Relaxed structures from a DFT study of the coincidence interface of Ru(0001) with bcc Ta(110)

They can include metastable forms and reference structures, such as a clean host or a free molecule. Learned potentials proposed many of the starting structures, and made any amorphous part.

A periodic cell (Ru85Ta40), relaxed in r2SCAN with the first 22 atoms held:
125
Lattice="-4.0563 7.0257 0 -6.7605 -7.0257 0 -0.5443 -0.341 24.4468" pbc="T T T"
Ru -6.151 -4.24 1.103
Ru -4.654 -2.008 1.119
Ru -7.433 -1.9 1.136
Ru -2.025 -1.9 1.136
Ru -8.71 0.476 1.142
Ru -3.302 0.476 1.142
Ru -7.449 2.685 1.142
Ru -2.041 2.685 1.142
Ru -4.799 2.786 1.103
Ru -3.301 5.018 1.119
Ru -5.949 0.32 1.166
Ru -0.541 0.32 1.166
Ta -5.841 -5.061 23.256
Ta -8.843 -3.606 23.296
Ta -6.483 -2.196 23.302
Ta -9.472 -0.865 23.283
Ta -4.064 -0.865 23.283
Ta -7.079 0.648 23.285
Ta -1.671 0.648 23.285
Ta -4.488 1.965 23.256
Ta -7.491 3.42 23.296
Ta -5.131 4.83 23.302
Ru -6.035 -5.838 3.272
Ru -7.42 -3.499 3.267
Ru -4.708 -3.521 3.261
Ru -8.753 -1.152 3.268
Ru -6.034 -1.185 3.273
Ru -3.344 -1.152 3.263
Ru -7.365 1.166 3.287
Ru -4.682 1.187 3.272
Ru -1.959 1.165 3.29
Ru -6.067 3.527 3.267
Ru -3.356 3.506 3.259
Ru -4.682 5.84 3.272
Ru -6.049 -4.28 5.372
Ru -4.682 -1.952 5.367
Ru -7.396 -1.946 5.366
Ru -1.988 -1.945 5.367
Ru -8.739 0.397 5.373
Ru -6.03 0.389 5.375
Ru -3.331 0.396 5.373
Ru -0.622 0.389 5.377
Ru -7.395 2.738 5.371
Ru -4.696 2.746 5.371
Ru -1.988 2.737 5.369
Ru -3.331 5.075 5.368
Ru -6.032 -5.846 7.503
Ru -7.387 -3.505 7.51
Ru -4.682 -3.503 7.511
Ru -8.735 -1.162 7.511
Ru -6.029 -1.16 7.505
Ru -3.328 -1.161 7.505
Ru -7.382 1.182 7.502
Ru -4.677 1.182 7.507
Ru -1.975 1.182 7.507
Ru -6.032 3.523 7.511
Ru -3.33 3.523 7.51
Ru -4.679 5.864 7.509
Ru -6.034 -4.285 9.647
Ru -7.376 -1.947 9.637
Ru -4.679 -1.94 9.649
Ru -8.731 0.396 9.637
Ru -6.028 0.407 9.64
Ru -3.329 0.391 9.648
Ru -0.627 0.403 9.644
Ru -1.982 2.745 9.648
Ru -7.384 2.754 9.642
Ru -3.325 5.091 9.641
Ru -1.973 -1.949 9.651
Ru -4.677 2.744 9.651
Ru -6.019 -5.86 11.724
Ru -7.39 -3.512 11.747
Ru -3.312 -1.173 11.75
Ru -7.379 1.214 11.716
Ru -1.996 1.193 11.746
Ru -3.328 3.557 11.743
Ru -4.677 -3.496 11.759
Ru -8.707 -1.174 11.752
Ru -6.029 -1.141 11.751
Ru -4.671 1.181 11.767
Ru -6.024 3.512 11.77
Ru -4.675 5.866 11.75
Ru -7.421 -6.571 13.828
Ru -6.032 -4.347 13.841
Ru -4.704 -1.914 13.844
Ru -8.651 0.381 13.81
Ru -7.287 -2.007 13.904
Ru -10.056 -1.837 13.907
Ru -3.308 0.332 13.908
Ru -6.061 0.487 13.852
Ru -4.603 2.735 13.904
Ru -2.037 2.744 13.874
Ru -7.425 2.791 13.921
Ru -5.983 5.043 13.881
Ta -9.839 0.644 16.035
Ta -1.134 -0.692 16.148
Ta -7.709 -4.418 16.201
Ta -5.322 -3.33 16.151
Ta -3.337 -1.734 16.156
Ta -5.57 -0.196 16.247
Ta -5.794 3.011 16.188
Ta -3.399 4.18 16.221
Ta -7.925 -1.459 16.266
Ta -3.314 1.296 16.253
Ru -7.638 1.428 16.279
Ta -5.919 -5.02 18.594
Ta -6.465 -2.239 18.623
Ta -9.503 -0.846 18.591
Ta -1.607 0.63 18.617
Ta -4.59 2.01 18.649
Ta -7.551 3.385 18.603
Ta -5.186 4.794 18.615
Ta -8.912 -3.613 18.658
Ta -4.069 -0.778 18.686
Ta -6.989 0.544 18.702
Ta -7.402 -4.331 20.927
Ta -4.988 -2.921 20.934
Ta -2.548 -1.52 20.949
Ta -10.947 -0.106 20.923
Ta -8.499 1.287 20.941
Ta -6.05 2.691 20.92
Ta -7.953 -1.533 20.952
Ta -5.534 -0.118 20.974
Ta -3.087 1.301 20.956
Ta -3.639 4.119 20.95

A periodic cell (Ru85Ta40), relaxed in r2SCAN with the first 22 atoms held:
125
Lattice="-4.0563 7.0257 0 -6.7605 -7.0257 0 -0.5443 -0.341 24.4468" pbc="T T T"
Ru -6.151 -4.24 1.103
Ru -4.654 -2.008 1.119
Ru -7.433 -1.9 1.136
Ru -2.025 -1.9 1.136
Ru -8.71 0.476 1.142
Ru -3.302 0.476 1.142
Ru -7.449 2.685 1.142
Ru -2.041 2.685 1.142
Ru -4.799 2.786 1.103
Ru -3.301 5.018 1.119
Ru -5.949 0.32 1.166
Ru -0.541 0.32 1.166
Ta -5.841 -5.061 23.256
Ta -8.843 -3.606 23.296
Ta -6.483 -2.196 23.302
Ta -9.472 -0.865 23.283
Ta -4.064 -0.865 23.283
Ta -7.079 0.648 23.285
Ta -1.671 0.648 23.285
Ta -4.488 1.965 23.256
Ta -7.491 3.42 23.296
Ta -5.131 4.83 23.302
Ru -6.031 -5.844 3.273
Ru -7.416 -3.504 3.269
Ru -4.703 -3.526 3.263
Ru -8.748 -1.157 3.268
Ru -6.03 -1.191 3.273
Ru -3.34 -1.157 3.265
Ru -7.362 1.16 3.289
Ru -4.679 1.181 3.275
Ru -1.955 1.16 3.292
Ru -6.064 3.521 3.269
Ru -3.352 3.5 3.262
Ru -4.678 5.834 3.273
Ru -6.041 -4.289 5.377
Ru -7.388 -1.955 5.37
Ru -4.676 -1.961 5.369
Ru -1.98 -1.955 5.369
Ru -8.732 0.387 5.375
Ru -6.025 0.378 5.378
Ru -3.324 0.386 5.376
Ru -0.615 0.379 5.379
Ru -7.388 2.727 5.373
Ru -4.689 2.736 5.374
Ru -1.981 2.727 5.371
Ru -3.324 5.064 5.367
Ru -6.022 -5.858 7.499
Ru -7.377 -3.518 7.511
Ru -4.673 -3.517 7.513
Ru -8.723 -1.177 7.513
Ru -6.021 -1.175 7.511
Ru -3.319 -1.177 7.507
Ru -7.373 1.167 7.511
Ru -4.669 1.165 7.511
Ru -1.966 1.165 7.51
Ru -6.024 3.506 7.513
Ru -3.319 3.508 7.513
Ru -4.669 5.85 7.511
Ru -8.723 0.375 9.645
Ru -6.026 0.385 9.65
Ru -3.313 0.37 9.65
Ru -0.614 0.385 9.645
Ru -4.663 2.719 9.645
Ru -6.015 5.059 9.65
Ru -3.311 5.072 9.641
Ru -6.021 -4.308 9.656
Ru -7.369 -1.969 9.656
Ru -4.673 -1.959 9.653
Ru -7.375 2.73 9.651
Ru -1.963 2.724 9.651
Ru -6.008 -5.877 11.736
Ru -3.3 -1.202 11.739
Ru -6 3.489 11.741
Ru -3.309 3.525 11.735
Ru -7.367 -3.535 11.772
Ru -4.679 -3.514 11.761
Ru -8.693 -1.188 11.771
Ru -6.026 -1.164 11.763
Ru -4.662 1.149 11.755
Ru -7.382 1.178 11.757
Ru -1.977 1.155 11.762
Ru -4.659 5.849 11.752
Ru -7.379 -6.592 13.84
Ru -5.999 -4.374 13.898
Ru -7.282 -2.036 13.947
Ru -10.051 -1.913 13.871
Ru -4.69 -1.93 13.855
Ru -3.329 0.292 13.9
Ru -8.711 0.364 13.871
Ru -6.056 0.465 13.861
Ru -4.586 2.691 13.864
Ru -2.019 2.721 13.863
Ru -7.385 2.805 13.889
Ru -5.974 5.012 13.859
Ta -0.903 -0.782 16.113
Ta -7.681 -4.348 16.206
Ta -5.416 -3.089 16.19
Ta -3.227 -1.778 16.163
Ta -8.031 -1.288 16.232
Ta -5.532 -0.153 16.24
Ru -10.004 0.849 16.223
Ta -3.169 1.217 16.238
Ta -7.768 1.636 16.161
Ta -5.614 2.988 16.192
Ta -3.311 4.069 16.221
Ta -5.897 -4.935 18.629
Ta -6.536 -2.171 18.643
Ta -9.526 -0.788 18.568
Ta -1.571 0.597 18.577
Ta -4.55 1.986 18.645
Ta -7.55 3.406 18.599
Ta -5.155 4.781 18.609
Ta -8.902 -3.617 18.682
Ta -4.084 -0.798 18.662
Ta -6.989 0.594 18.68
Ta -7.404 -4.312 20.943
Ta -4.996 -2.909 20.935
Ta -2.549 -1.519 20.94
Ta -10.946 -0.084 20.906
Ta -8.485 1.306 20.947
Ta -3.073 1.299 20.945
Ta -6.034 2.705 20.927
Ta -3.64 4.125 20.946
Ta -7.972 -1.515 20.951
Ta -5.539 -0.103 20.959

A slab (Ru84Ta40), relaxed in r2SCAN with the first 22 atoms held:
124
Lattice="-4.0563 7.0257 0 -6.7605 -7.0257 0 0 0 35.1769" pbc="T T F"
Ta -5.841 -5.061 13.547
Ta -4.488 1.965 13.547
Ta -6.483 -2.196 13.593
Ta -9.472 -0.865 13.574
Ta -4.064 -0.865 13.574
Ta -7.079 0.648 13.576
Ta -1.671 0.648 13.576
Ta -7.491 3.42 13.587
Ta -2.083 3.42 13.587
Ta -5.131 4.83 13.593
Ru -6.696 -4.581 15.841
Ru -5.344 2.445 15.841
Ru -5.198 -2.349 15.857
Ru -7.978 -2.241 15.874
Ru -2.569 -2.241 15.874
Ru -6.493 -0.021 15.904
Ru -1.085 -0.021 15.904
Ru -9.254 0.135 15.88
Ru -3.846 0.135 15.88
Ru -7.994 2.344 15.88
Ru -2.585 2.344 15.88
Ru -3.846 4.677 15.857
Ta -7.41 -4.322 6.606
Ta -4.972 -2.915 6.606
Ta -7.949 -1.507 6.611
Ta -2.54 -1.507 6.611
Ta -5.511 -0.105 6.604
Ta -0.103 -0.105 6.604
Ta -8.489 1.301 6.608
Ta -3.081 1.301 6.608
Ta -6.058 2.704 6.606
Ta -3.62 4.111 6.606
Ta -5.918 -5.02 8.869
Ta -3.484 -3.616 8.863
Ta -6.462 -2.212 8.869
Ta -9.44 -0.807 8.869
Ta -4.032 -0.807 8.869
Ta -7.001 0.596 8.869
Ta -1.592 0.596 8.869
Ta -4.566 2.006 8.869
Ta -2.132 3.41 8.863
Ta -5.11 4.813 8.869
Ta -7.392 -4.325 11.194
Ta -4.983 -2.903 11.212
Ta -7.942 -1.519 11.214
Ta -2.534 -1.519 11.214
Ta -5.528 -0.098 11.213
Ta -0.119 -0.098 11.213
Ta -8.487 1.303 11.215
Ta -3.079 1.303 11.215
Ta -6.04 2.7 11.194
Ta -3.631 4.122 11.212
Ru -6.584 -6.181 18.02
Ru -5.256 -3.863 18.01
Ru -7.967 -3.841 18.018
Ru -9.301 -1.495 18.016
Ru -6.584 -1.528 18.022
Ru -3.892 -1.495 18.016
Ru -7.915 0.823 18.038
Ru -5.232 0.844 18.02
Ru -2.506 0.823 18.038
Ru -6.615 3.185 18.018
Ru -3.904 3.163 18.01
Ru -5.232 5.498 18.022
Ru -6.6 -4.625 20.127
Ru -7.948 -2.289 20.123
Ru -5.236 -2.294 20.122
Ru -2.539 -2.289 20.123
Ru -6.584 0.046 20.133
Ru -1.176 0.046 20.133
Ru -9.292 0.054 20.128
Ru -3.884 0.054 20.128
Ru -7.949 2.393 20.126
Ru -5.248 2.401 20.127
Ru -2.54 2.393 20.126
Ru -3.884 4.731 20.122
Ru -6.588 -6.19 22.263
Ru -7.943 -3.85 22.269
Ru -5.239 -3.849 22.269
Ru -9.295 -1.507 22.266
Ru -6.589 -1.509 22.264
Ru -3.887 -1.507 22.266
Ru -7.942 0.834 22.265
Ru -5.236 0.836 22.263
Ru -2.533 0.834 22.265
Ru -6.591 3.175 22.269
Ru -3.887 3.177 22.269
Ru -5.236 5.517 22.264
Ru -6.593 -4.632 24.415
Ru -7.944 -2.29 24.414
Ru -5.24 -2.289 24.414
Ru -2.536 -2.29 24.414
Ru -9.296 0.052 24.414
Ru -6.592 0.052 24.415
Ru -3.887 0.052 24.414
Ru -1.184 0.052 24.415
Ru -7.945 2.395 24.415
Ru -5.241 2.394 24.415
Ru -2.536 2.395 24.415
Ru -3.887 4.737 24.414
Ru -6.592 -6.191 26.546
Ru -5.239 -3.851 26.546
Ru -7.944 -3.85 26.548
Ru -9.295 -1.507 26.549
Ru -6.591 -1.509 26.548
Ru -3.887 -1.507 26.549
Ru -7.943 0.833 26.548
Ru -5.24 0.834 26.546
Ru -2.535 0.833 26.548
Ru -6.592 3.176 26.548
Ru -3.887 3.175 26.546
Ru -5.239 5.517 26.548
Ru -6.591 -4.631 28.593
Ru -7.943 -2.289 28.593
Ru -5.239 -2.288 28.593
Ru -2.535 -2.289 28.593
Ru -9.298 0.052 28.593
Ru -6.59 0.052 28.593
Ru -3.889 0.052 28.593
Ru -1.182 0.052 28.593
Ru -7.942 2.395 28.592
Ru -5.239 2.395 28.593
Ru -2.534 2.395 28.592
Ru -3.887 4.737 28.593

A slab (Ru84Ta40), relaxed in r2SCAN with the first 22 atoms held:
124
Lattice="-4.0563 7.0257 0 -6.7605 -7.0257 0 0 0 35.3221" pbc="T T F"
Ta -5.841 -5.061 15.839
Ta -4.488 1.965 15.839
Ta -6.483 -2.196 15.885
Ta -9.472 -0.865 15.866
Ta -4.064 -0.865 15.866
Ta -7.079 0.648 15.868
Ta -1.671 0.648 15.868
Ta -7.491 3.42 15.879
Ta -2.083 3.42 15.879
Ta -5.131 4.83 15.885
Ru -6.696 -4.581 18.133
Ru -5.198 -2.349 18.148
Ru -5.344 2.445 18.133
Ru -3.846 4.677 18.148
Ru -7.978 -2.241 18.165
Ru -2.569 -2.241 18.165
Ru -6.493 -0.021 18.195
Ru -1.085 -0.021 18.195
Ru -9.254 0.135 18.172
Ru -3.846 0.135 18.172
Ru -7.994 2.344 18.172
Ru -2.585 2.344 18.172
Ru -5.736 0.043 6.104
Ru -0.328 0.043 6.104
Ru -4.208 -2.181 6.594
Ru -2.855 4.845 6.594
Ru -8.261 -0.004 6.65
Ru -2.852 -0.004 6.65
Ru -7.211 2.475 6.722
Ru -1.802 2.475 6.722
Ru -5.841 -4.868 6.828
Ru -6.871 -2.36 6.805
Ru -4.489 2.158 6.828
Ru -5.519 4.666 6.805
Ta -5.547 -0.142 8.488
Ta -0.138 -0.142 8.488
Ta -4.991 -2.937 8.806
Ta -8.014 -1.536 8.834
Ta -2.606 -1.536 8.834
Ta -3.638 4.088 8.806
Ta -7.397 -4.339 8.897
Ta -8.503 1.3 8.863
Ta -3.094 1.3 8.863
Ta -6.045 2.687 8.897
Ta -9.463 -0.796 11.115
Ta -4.055 -0.796 11.115
Ta -6.98 0.588 11.131
Ta -1.572 0.588 11.131
Ta -5.905 -5.004 11.206
Ta -3.483 -3.608 11.193
Ta -6.479 -2.214 11.189
Ta -4.553 2.022 11.206
Ta -2.131 3.417 11.193
Ta -5.127 4.811 11.189
Ta -7.389 -4.324 13.5
Ta -4.979 -2.892 13.512
Ta -7.948 -1.511 13.502
Ta -2.54 -1.511 13.502
Ta -5.532 -0.098 13.497
Ta -0.124 -0.098 13.497
Ta -8.482 1.301 13.506
Ta -3.074 1.301 13.506
Ta -6.037 2.702 13.5
Ta -3.627 4.133 13.512
Ru -6.584 -6.182 20.308
Ru -5.256 -3.864 20.296
Ru -7.969 -3.842 20.304
Ru -9.301 -1.495 20.303
Ru -6.584 -1.53 20.309
Ru -3.893 -1.495 20.303
Ru -7.914 0.821 20.325
Ru -5.232 0.844 20.308
Ru -2.506 0.821 20.325
Ru -6.617 3.183 20.304
Ru -3.904 3.161 20.296
Ru -5.232 5.495 20.309
Ru -6.602 -4.626 22.418
Ru -7.949 -2.29 22.412
Ru -5.236 -2.297 22.412
Ru -2.54 -2.29 22.412
Ru -6.585 0.043 22.422
Ru -1.176 0.043 22.422
Ru -9.293 0.052 22.418
Ru -3.885 0.052 22.418
Ru -7.95 2.391 22.415
Ru -5.25 2.4 22.418
Ru -2.541 2.391 22.415
Ru -3.884 4.729 22.412
Ru -6.59 -6.193 24.568
Ru -7.944 -3.852 24.574
Ru -5.241 -3.85 24.573
Ru -9.295 -1.509 24.572
Ru -6.59 -1.508 24.569
Ru -3.886 -1.509 24.572
Ru -7.942 0.834 24.57
Ru -5.237 0.833 24.568
Ru -2.534 0.834 24.57
Ru -6.592 3.174 24.574
Ru -3.889 3.176 24.573
Ru -5.237 5.518 24.569
Ru -6.594 -4.632 26.711
Ru -7.945 -2.291 26.71
Ru -5.241 -2.291 26.708
Ru -2.536 -2.291 26.71
Ru -9.297 0.051 26.71
Ru -6.593 0.052 26.711
Ru -3.889 0.051 26.71
Ru -1.185 0.052 26.711
Ru -7.945 2.394 26.71
Ru -5.241 2.393 26.711
Ru -2.537 2.394 26.71
Ru -3.888 4.735 26.708
Ru -6.593 -6.196 28.754
Ru -7.946 -3.852 28.755
Ru -5.241 -3.851 28.755
Ru -9.295 -1.51 28.755
Ru -6.593 -1.506 28.755
Ru -3.887 -1.51 28.755
Ru -7.946 0.833 28.755
Ru -5.241 0.83 28.754
Ru -2.537 0.833 28.755
Ru -6.594 3.174 28.755
Ru -3.888 3.175 28.755
Ru -5.241 5.52 28.755
